Relaxed structures from a DFT study of the etch step HF(g) → F (on 1 Ga) + H (on 1 O) (HF splitting its H-F bond, starting over Ga and O) on amorphous InGaZnO4 with 6.9 OH per nm²

They can include metastable forms and reference structures, such as a clean host or a free molecule. Learned potentials proposed many of the starting structures, and made any amorphous part.

A slab (Ga12H14In12O55Zn12), relaxed in r2SCAN+rVV10 with the first 49 atoms held:
105
Lattice="10.829 0 0 0.3179 10.7511 0 0 0 25" pbc="T T F"
H 6.159 1.301 6.038
H 9.985 6.903 6
O 6.706 1.677 6.732
H 1.831 8.44 6.737
O 10.09 6.826 6.95
O 8.868 9.608 7.05
H 6.772 5.285 7.134
O 2.513 8.651 7.381
H 3.297 10.146 7.561
Zn 3.717 7.121 7.902
Zn 6.086 3.032 8.03
O 6.423 4.947 7.963
O 2.601 5.678 8.016
In 7.698 0.346 8.124
Zn 0.766 6.134 8.088
Ga 9.493 8.29 8.071
O 3.888 10.652 8.162
O 5.386 7.717 8.442
O 4.489 2.702 9.114
O 0.259 7.92 9.051
O 1.716 3.176 9.243
Zn 1.709 9.127 9.236
Ga 4.83 9.322 9.173
O 7.258 2.042 9.269
In 2.622 1.39 9.402
H 9.552 5.044 9.396
O 10.501 5.272 9.447
O 6.345 10.305 9.376
O 8.415 7.617 9.45
In 3.377 4.463 9.578
In 6.727 6.307 9.645
O 9.246 10.389 9.787
O 0.994 0.127 9.881
O 3.435 8.629 10.243
In 5.629 1.426 10.6
O 8.09 4.944 10.619
O 4.987 5.459 10.582
Ga 10.218 0.599 10.681
O 9.913 2.411 10.734
Zn 8.079 2.971 10.749
In 10.23 7.105 10.838
In 7.68 9.351 10.783
In 0.573 3.853 10.89
O 3.678 0.929 11.12
O 2.184 5.177 11.183
Zn 4.381 7.154 11.381
O 6.287 7.765 11.385
O 6.467 2.804 11.964
Zn 2.419 8.977 11.968
O 0.566 8.504 11.879
O 6.586 0.078 11.97
O 1.538 2.359 12.115
O 10.4 5.537 12.213
Zn 5.675 4.578 12.291
Ga 8.679 4.978 12.436
O 8.771 8.32 12.434
O 9.962 0.343 12.521
Ga 2.892 1.193 12.862
O 3.295 7.318 12.902
Ga 7.124 7.546 13.088
Ga 10.279 9.336 13.079
O 8.907 3.296 13.191
O 7.184 5.717 13.214
In 2.3 5.432 13.278
O 3.043 10.109 13.325
In 10.751 2.176 13.441
In 6.53 1.258 13.597
O 4.258 4.61 13.656
O 4.443 1.652 13.882
Zn 4.096 8.613 14.147
O 5.997 8.493 14.176
O 1.632 1.341 14.452
O 0.959 4.067 14.527
Ga 4.73 3.245 14.76
O 1.319 6.592 14.832
O 10.811 9.622 14.822
O 6.595 2.936 15.012
Ga 8.396 3.347 14.995
O 7.422 0.038 15.063
Zn 1.892 10.298 15.183
H 1.856 7.279 15.283
O 9.735 2.106 15.437
O 8.367 7.912 15.415
O 9.11 4.923 15.544
Ga 7.023 9.175 15.556
Zn 9.224 0.305 15.727
Ga 0.195 5.356 15.746
O 2.911 8.69 15.732
In 1.498 2.569 16.089
Zn 10.268 8.411 16.217
O 3.618 3.182 16.272
Ga 8.453 6.384 16.475
H 3.385 8.761 16.568
H 3.707 3.937 16.865
O 10.275 6.675 16.938
O 1.414 0.682 17.01
O 6.064 9.054 17.094
O 0.959 4.287 17.185
O 9.948 10.028 17.341
H 0.643 0.434 17.537
O 7.042 6.093 17.526
H 5.973 9.891 17.557
H 6.57 6.928 17.657
H 0.482 4.333 18.018
H 9.294 9.952 18.04

A slab (FGa12H15In12O55Zn12), relaxed in r2SCAN+rVV10 with the first 49 atoms held:
107
Lattice="10.829 0 0 0.3179 10.7511 0 0 0 25" pbc="T T F"
H 6.159 1.301 6.038
H 9.985 6.903 6
O 6.706 1.677 6.732
H 1.831 8.44 6.737
O 10.09 6.826 6.95
O 8.868 9.608 7.05
H 6.772 5.285 7.134
O 2.513 8.651 7.381
H 3.297 10.146 7.561
Zn 3.717 7.121 7.902
Zn 6.086 3.032 8.03
O 6.423 4.947 7.963
O 2.601 5.678 8.016
In 7.698 0.346 8.124
Zn 0.766 6.134 8.088
Ga 9.493 8.29 8.071
O 3.888 10.652 8.162
O 5.386 7.717 8.442
O 4.489 2.702 9.114
O 0.259 7.92 9.051
O 1.716 3.176 9.243
Zn 1.709 9.127 9.236
Ga 4.83 9.322 9.173
O 7.258 2.042 9.269
In 2.622 1.39 9.402
H 9.552 5.044 9.396
O 10.501 5.272 9.447
O 6.345 10.305 9.376
O 8.415 7.617 9.45
In 3.377 4.463 9.578
In 6.727 6.307 9.645
O 9.246 10.389 9.787
O 0.994 0.127 9.881
O 3.435 8.629 10.243
In 5.629 1.426 10.6
O 8.09 4.944 10.619
O 4.987 5.459 10.582
Ga 10.218 0.599 10.681
O 9.913 2.411 10.734
Zn 8.079 2.971 10.749
In 10.23 7.105 10.838
In 7.68 9.351 10.783
In 0.573 3.853 10.89
O 3.678 0.929 11.12
O 2.184 5.177 11.183
Zn 4.381 7.154 11.381
O 6.287 7.765 11.385
O 6.467 2.804 11.964
Zn 2.419 8.977 11.968
O 0.566 8.505 11.881
O 6.586 0.077 11.971
O 1.54 2.347 12.107
O 10.401 5.539 12.211
Zn 5.673 4.576 12.29
Ga 8.68 4.978 12.434
O 8.769 8.321 12.438
O 9.965 0.344 12.523
Ga 2.896 1.191 12.865
O 3.293 7.313 12.905
Ga 7.121 7.546 13.081
Ga 10.28 9.338 13.083
O 8.911 3.294 13.183
O 7.186 5.718 13.216
In 2.295 5.432 13.276
O 3.047 10.106 13.328
In 10.764 2.178 13.444
In 6.535 1.259 13.597
O 4.257 4.613 13.657
O 4.45 1.657 13.88
O 5.999 8.486 14.18
Zn 4.093 8.606 14.156
O 1.642 1.344 14.46
O 0.973 4.057 14.492
Ga 4.739 3.25 14.76
O 1.251 6.611 14.812
O 10.805 9.624 14.829
O 6.605 2.943 15.006
Ga 8.403 3.35 14.985
O 7.427 0.039 15.065
Zn 1.891 10.297 15.189
H 1.804 7.274 15.28
O 9.738 2.116 15.433
O 8.377 7.924 15.431
O 9.123 4.949 15.494
Ga 7.018 9.183 15.557
Zn 9.228 0.32 15.738
Ga 0.193 5.323 15.714
O 2.893 8.671 15.729
In 1.529 2.569 16.104
Zn 10.239 8.428 16.231
O 3.645 3.176 16.279
Ga 8.408 6.369 16.436
H 3.362 8.737 16.568
H 3.745 3.918 16.886
O 1.432 0.674 17.002
O 10.239 6.676 16.969
O 0.961 4.295 17.129
O 6.036 9.03 17.075
O 9.95 10.037 17.349
O 6.97 6.03 17.424
H 0.686 0.438 17.568
H 6.502 6.859 17.598
H 5.983 9.837 17.593
H 0.677 4.518 18.038
H 9.325 9.987 18.077
H 10.58 6.224 18.293
F 10.848 5.728 19.117

A slab (FGa12H15In12O55Zn12), relaxed in r2SCAN+rVV10 with the first 49 atoms held:
107
Lattice="10.829 0 0 0.3179 10.7511 0 0 0 25" pbc="T T F"
H 6.159 1.301 6.038
H 9.985 6.903 6
O 6.706 1.677 6.732
H 1.831 8.44 6.737
O 10.09 6.826 6.95
O 8.868 9.608 7.05
H 6.772 5.285 7.134
O 2.513 8.651 7.381
H 3.297 10.146 7.561
Zn 3.717 7.121 7.902
Zn 6.086 3.032 8.03
O 6.423 4.947 7.963
O 2.601 5.678 8.016
In 7.698 0.346 8.124
Zn 0.766 6.134 8.088
Ga 9.493 8.29 8.071
O 3.888 10.652 8.162
O 5.386 7.717 8.442
O 4.489 2.702 9.114
O 0.259 7.92 9.051
O 1.716 3.176 9.243
Zn 1.709 9.127 9.236
Ga 4.83 9.322 9.173
O 7.258 2.042 9.269
In 2.622 1.39 9.402
H 9.552 5.044 9.396
O 10.501 5.272 9.447
O 6.345 10.305 9.376
O 8.415 7.617 9.45
In 3.377 4.463 9.578
In 6.727 6.307 9.645
O 9.246 10.389 9.787
O 0.994 0.127 9.881
O 3.435 8.629 10.243
In 5.629 1.426 10.6
O 8.09 4.944 10.619
O 4.987 5.459 10.582
Ga 10.218 0.599 10.681
O 9.913 2.411 10.734
Zn 8.079 2.971 10.749
In 10.23 7.105 10.838
In 7.68 9.351 10.783
In 0.573 3.853 10.89
O 3.678 0.929 11.12
O 2.184 5.177 11.183
Zn 4.381 7.154 11.381
O 6.287 7.765 11.385
O 6.467 2.804 11.964
Zn 2.419 8.977 11.968
O 0.556 8.51 11.887
O 6.584 0.076 11.97
O 1.541 2.346 12.107
O 10.402 5.539 12.208
Zn 5.674 4.573 12.289
Ga 8.683 4.98 12.435
O 9.966 0.342 12.527
O 8.757 8.315 12.476
Ga 2.897 1.187 12.867
O 3.3 7.319 12.904
Ga 7.096 7.536 13.066
Ga 10.275 9.339 13.1
O 8.91 3.296 13.184
O 7.184 5.712 13.213
In 2.31 5.435 13.274
O 3.052 10.106 13.324
In 10.761 2.18 13.442
In 6.551 1.266 13.596
O 4.268 4.615 13.66
O 4.457 1.657 13.88
O 6.004 8.437 14.203
Zn 4.092 8.613 14.17
O 1.626 1.328 14.457
O 0.99 4.06 14.484
Ga 4.744 3.248 14.761
O 1.282 6.613 14.811
O 10.773 9.6 14.859
O 7.454 0.011 15.022
O 6.617 2.953 15.011
Ga 8.413 3.393 14.99
Zn 1.881 10.286 15.203
H 1.818 7.283 15.291
O 9.738 2.146 15.445
O 9.142 5.02 15.435
Ga 6.917 9.235 15.605
Zn 9.223 0.34 15.732
Ga 0.215 5.338 15.696
O 2.891 8.676 15.738
O 8.253 7.974 15.802
In 1.519 2.563 16.096
O 3.64 3.175 16.275
Zn 10.187 8.476 16.332
H 3.436 8.818 16.526
Ga 8.457 6.33 16.579
O 5.628 9.489 16.85
H 3.725 3.926 16.873
O 1.429 0.678 17.007
O 10.301 6.683 16.993
O 0.952 4.289 17.127
H 5.598 10.394 17.172
O 9.979 10.13 17.391
H 0.667 0.443 17.556
O 7.21 5.69 17.68
H 0.562 4.431 18.01
H 9.339 10.105 18.107
H 10.457 6.127 18.284
H 7.597 5.327 18.482
F 10.487 5.527 19.094

A slab (FGa12H15In12O55Zn12), relaxed in r2SCAN+rVV10 with the first 49 atoms held:
107
Lattice="10.829 0 0 0.3179 10.7511 0 0 0 25" pbc="T T F"
H 6.159 1.301 6.038
H 9.985 6.903 6
O 6.706 1.677 6.732
H 1.831 8.44 6.737
O 10.09 6.826 6.95
O 8.868 9.608 7.05
H 6.772 5.285 7.134
O 2.513 8.651 7.381
H 3.297 10.146 7.561
Zn 3.717 7.121 7.902
Zn 6.086 3.032 8.03
O 6.423 4.947 7.963
O 2.601 5.678 8.016
In 7.698 0.346 8.124
Zn 0.766 6.134 8.088
Ga 9.493 8.29 8.071
O 3.888 10.652 8.162
O 5.386 7.717 8.442
O 4.489 2.702 9.114
O 0.259 7.92 9.051
O 1.716 3.176 9.243
Zn 1.709 9.127 9.236
Ga 4.83 9.322 9.173
O 7.258 2.042 9.269
In 2.622 1.39 9.402
H 9.552 5.044 9.396
O 10.501 5.272 9.447
O 6.345 10.305 9.376
O 8.415 7.617 9.45
In 3.377 4.463 9.578
In 6.727 6.307 9.645
O 9.246 10.389 9.787
O 0.994 0.127 9.881
O 3.435 8.629 10.243
In 5.629 1.426 10.6
O 8.09 4.944 10.619
O 4.987 5.459 10.582
Ga 10.218 0.599 10.681
O 9.913 2.411 10.734
Zn 8.079 2.971 10.749
In 10.23 7.105 10.838
In 7.68 9.351 10.783
In 0.573 3.853 10.89
O 3.678 0.929 11.12
O 2.184 5.177 11.183
Zn 4.381 7.154 11.381
O 6.287 7.765 11.385
O 6.467 2.804 11.964
Zn 2.419 8.977 11.968
O 0.564 8.508 11.874
O 6.579 0.074 11.969
O 1.534 2.356 12.118
O 10.409 5.538 12.213
Zn 5.681 4.58 12.275
Ga 8.689 4.976 12.432
O 8.77 8.321 12.431
O 9.968 0.356 12.531
Ga 2.877 1.191 12.858
O 3.281 7.322 12.893
Ga 7.126 7.541 13.09
Ga 10.281 9.343 13.074
O 8.923 3.291 13.192
O 7.193 5.708 13.213
In 2.289 5.439 13.274
O 3.025 10.116 13.332
In 10.765 2.198 13.472
In 6.489 1.234 13.604
O 4.257 4.633 13.634
O 4.413 1.673 13.886
O 5.973 8.47 14.165
Zn 4.072 8.609 14.153
O 1.612 1.349 14.472
O 0.965 4.049 14.52
Ga 4.742 3.279 14.732
O 10.797 9.612 14.822
O 1.346 6.561 14.869
O 6.577 2.933 14.986
Ga 8.348 3.374 14.968
O 7.356 0.01 15.073
Zn 1.875 10.305 15.218
H 1.87 7.262 15.313
O 8.35 7.903 15.408
O 9.617 2.082 15.488
O 9.121 4.908 15.53
Ga 6.979 9.136 15.565
Zn 9.163 0.233 15.7
O 2.897 8.688 15.737
Ga 0.209 5.328 15.776
In 1.651 2.594 16.109
Zn 10.264 8.389 16.228
O 3.714 3.231 16.293
Ga 8.444 6.363 16.46
H 3.391 8.761 16.562
H 9.782 2.316 16.913
H 3.835 3.97 16.9
O 10.257 6.654 16.933
O 1.515 0.702 17.006
O 5.958 8.987 17.058
O 1.002 4.272 17.197
O 9.961 10.009 17.311
O 6.979 6.04 17.424
H 0.772 0.543 17.603
H 6.503 6.87 17.569
H 5.975 9.763 17.624
F 9.916 2.45 17.892
H 0.355 4.045 17.881
H 9.406 10.011 18.093

A slab (FGa12H15In12O55Zn12), relaxed in r2SCAN+rVV10 with the first 49 atoms held:
107
Lattice="10.829 0 0 0.3179 10.7511 0 0 0 25" pbc="T T F"
H 6.159 1.301 6.038
H 9.985 6.903 6
O 6.706 1.677 6.732
H 1.831 8.44 6.737
O 10.09 6.826 6.95
O 8.868 9.608 7.05
H 6.772 5.285 7.134
O 2.513 8.651 7.381
H 3.297 10.146 7.561
Zn 3.717 7.121 7.902
Zn 6.086 3.032 8.03
O 6.423 4.947 7.963
O 2.601 5.678 8.016
In 7.698 0.346 8.124
Zn 0.766 6.134 8.088
Ga 9.493 8.29 8.071
O 3.888 10.652 8.162
O 5.386 7.717 8.442
O 4.489 2.702 9.114
O 0.259 7.92 9.051
O 1.716 3.176 9.243
Zn 1.709 9.127 9.236
Ga 4.83 9.322 9.173
O 7.258 2.042 9.269
In 2.622 1.39 9.402
H 9.552 5.044 9.396
O 10.501 5.272 9.447
O 6.345 10.305 9.376
O 8.415 7.617 9.45
In 3.377 4.463 9.578
In 6.727 6.307 9.645
O 9.246 10.389 9.787
O 0.994 0.127 9.881
O 3.435 8.629 10.243
In 5.629 1.426 10.6
O 8.09 4.944 10.619
O 4.987 5.459 10.582
Ga 10.218 0.599 10.681
O 9.913 2.411 10.734
Zn 8.079 2.971 10.749
In 10.23 7.105 10.838
In 7.68 9.351 10.783
In 0.573 3.853 10.89
O 3.678 0.929 11.12
O 2.184 5.177 11.183
Zn 4.381 7.154 11.381
O 6.287 7.765 11.385
O 6.467 2.804 11.964
Zn 2.419 8.977 11.968
O 0.555 8.516 11.879
O 6.569 0.067 11.97
O 1.549 2.37 12.134
O 10.405 5.541 12.206
Zn 5.664 4.561 12.282
Ga 8.686 4.981 12.428
O 9.969 0.339 12.526
O 8.757 8.314 12.467
Ga 2.907 1.193 12.882
O 3.289 7.31 12.898
Ga 7.102 7.542 13.054
Ga 10.274 9.335 13.098
O 8.935 3.321 13.205
O 7.197 5.718 13.221
In 2.303 5.424 13.282
O 3.072 10.104 13.314
In 10.761 2.167 13.454
In 6.517 1.235 13.607
O 4.298 4.655 13.691
O 4.446 1.715 13.896
O 5.978 8.381 14.211
Zn 4.07 8.603 14.173
O 1.617 1.288 14.46
O 0.966 4.039 14.537
Ga 4.811 3.302 14.812
O 1.225 6.575 14.768
O 10.733 9.548 14.867
O 6.653 2.868 15.01
Ga 8.433 3.363 15.006
O 7.761 10.692 14.994
H 1.74 7.259 15.248
Zn 1.833 10.251 15.219
H 5.749 5.902 15.265
O 9.729 2.093 15.435
O 9.081 4.99 15.599
Ga 6.906 9.188 15.601
Zn 9.201 0.299 15.735
Ga 0.17 5.32 15.743
O 2.856 8.65 15.72
O 8.19 7.85 15.777
In 1.563 2.538 16.084
O 6.081 5.553 16.103
O 3.654 3.201 16.29
Ga 7.78 6.143 16.348
Zn 10.046 8.379 16.297
H 3.369 8.762 16.531
H 3.765 3.944 16.894
O 5.648 9.42 16.878
O 1.415 0.654 17.009
O 10.681 6.736 17.035
O 0.869 4.185 17.18
H 5.626 10.318 17.22
O 9.851 10.034 17.374
H 0.673 0.439 17.589
H 10.013 6.465 17.692
H 0.388 4.153 18.011
F 8.275 6.064 18.077
H 9.184 10.019 18.066

A slab (FGa12H15In12O55Zn12), relaxed in r2SCAN+rVV10 with the first 49 atoms held:
107
Lattice="10.829 0 0 0.3179 10.7511 0 0 0 25" pbc="T T F"
H 6.159 1.301 6.038
H 9.985 6.903 6
O 6.706 1.677 6.732
H 1.831 8.44 6.737
O 10.09 6.826 6.95
O 8.868 9.608 7.05
H 6.772 5.285 7.134
O 2.513 8.651 7.381
H 3.297 10.146 7.561
Zn 3.717 7.121 7.902
Zn 6.086 3.032 8.03
O 6.423 4.947 7.963
O 2.601 5.678 8.016
In 7.698 0.346 8.124
Zn 0.766 6.134 8.088
Ga 9.493 8.29 8.071
O 3.888 10.652 8.162
O 5.386 7.717 8.442
O 4.489 2.702 9.114
O 0.259 7.92 9.051
O 1.716 3.176 9.243
Zn 1.709 9.127 9.236
Ga 4.83 9.322 9.173
O 7.258 2.042 9.269
In 2.622 1.39 9.402
H 9.552 5.044 9.396
O 10.501 5.272 9.447
O 6.345 10.305 9.376
O 8.415 7.617 9.45
In 3.377 4.463 9.578
In 6.727 6.307 9.645
O 9.246 10.389 9.787
O 0.994 0.127 9.881
O 3.435 8.629 10.243
In 5.629 1.426 10.6
O 8.09 4.944 10.619
O 4.987 5.459 10.582
Ga 10.218 0.599 10.681
O 9.913 2.411 10.734
Zn 8.079 2.971 10.749
In 10.23 7.105 10.838
In 7.68 9.351 10.783
In 0.573 3.853 10.89
O 3.678 0.929 11.12
O 2.184 5.177 11.183
Zn 4.381 7.154 11.381
O 6.287 7.765 11.385
O 6.467 2.804 11.964
Zn 2.419 8.977 11.968
O 0.568 8.508 11.871
O 6.568 0.073 11.959
O 1.555 2.373 12.132
O 10.399 5.537 12.212
Zn 5.663 4.565 12.274
Ga 8.677 4.979 12.432
O 8.772 8.322 12.403
O 9.975 0.34 12.519
Ga 2.911 1.2 12.881
O 3.276 7.308 12.896
Ga 7.131 7.572 13.108
Ga 10.268 9.334 13.063
O 8.936 3.31 13.202
In 2.294 5.419 13.27
O 7.207 5.726 13.267
O 3.056 10.104 13.325
In 10.76 2.158 13.436
In 6.472 1.224 13.601
O 4.247 4.605 13.614
O 4.426 1.723 13.924
O 5.956 8.529 14.175
Zn 4.06 8.583 14.16
O 1.607 1.281 14.452
O 0.938 4.017 14.532
Ga 4.812 3.347 14.803
O 1.223 6.545 14.786
O 10.747 9.53 14.83
O 7.787 10.711 14.944
O 6.639 2.859 15.006
Ga 8.428 3.276 14.996
O 8.239 7.706 15.185
Zn 1.818 10.23 15.154
H 1.73 7.244 15.251
O 9.748 2.051 15.44
Ga 7.04 9.163 15.534
O 9.06 4.895 15.629
Ga 10.981 5.279 15.733
O 2.841 8.634 15.716
Zn 9.22 0.272 15.763
O 6 5.463 16.033
Ga 7.706 6.118 15.969
In 1.558 2.522 16.069
Zn 9.984 8.283 16.117
O 3.625 3.255 16.27
H 3.241 8.716 16.588
H 3.616 4.066 16.79
O 1.386 0.635 16.974
H 5.753 5.556 16.96
O 10.588 6.699 16.993
O 0.898 4.185 17.178
O 6.494 9.149 17.25
O 9.539 9.815 17.278
H 9.861 6.487 17.602
H 0.819 0.444 17.727
F 7.947 6.563 17.738
H 6.735 8.311 17.666
H 8.682 9.756 17.721
H 0.433 4.164 18.019
